Relaxed crystal structures

Sc4AgIn3 (P4/mmm), relaxed in r2SCAN:
{"group": "P4/mmm", "cell": {"a": 3.311, "c": 15.878}, "sites": [["Sc", "2g", 0, 0, 0.1119], ["Sc", "2g", 0, 0, 0.3696], ["Ag", "1c", 0.5, 0.5, 0], ["In", "1d", 0.5, 0.5, 0.5], ["In", "2h", 0.5, 0.5, 0.239]]}

ZrAgIn2 (P4/mmm), relaxed in r2SCAN:
{"group": "P4/mmm", "cell": {"a": 4.433, "c": 4.227}, "sites": [["Zr", "1a", 0, 0, 0], ["Ag", "1c", 0.5, 0.5, 0], ["In", "2e", 0, 0.5, 0.5]]}

Ca3Ag3Zn2 (Cmcm), relaxed in r2SCAN:
{"group": "Cmcm", "cell": {"a": 4.483, "b": 10.876, "c": 15.262}, "sites": [["Ca", "4c", 0, 0.1265, 0.25], ["Ca", "8f", 0, 0.4135, 0.106], ["Ag", "4c", 0, 0.8316, 0.25], ["Ag", "8f", 0, 0.1194, 0.0389], ["Zn", "8f", 0, 0.2902, 0.5989]]}

Sc4AgIn3 (Im-3m), relaxed in r2SCAN:
{"group": "Im-3m", "cell": {"a": 7.042}, "sites": [["Sc", "8c", 0.25, 0.25, 0.25], ["Ag", "2a", 0, 0, 0], ["In", "6b", 0, 0.5, 0.5]]}

Sc2AgIn (Fm-3m), relaxed in r2SCAN:
{"group": "Fm-3m", "cell": {"a": 6.983}, "sites": [["Sc", "8c", 0.25, 0.25, 0.25], ["Ag", "4a", 0, 0, 0], ["In", "4b", 0.5, 0.5, 0.5]]}
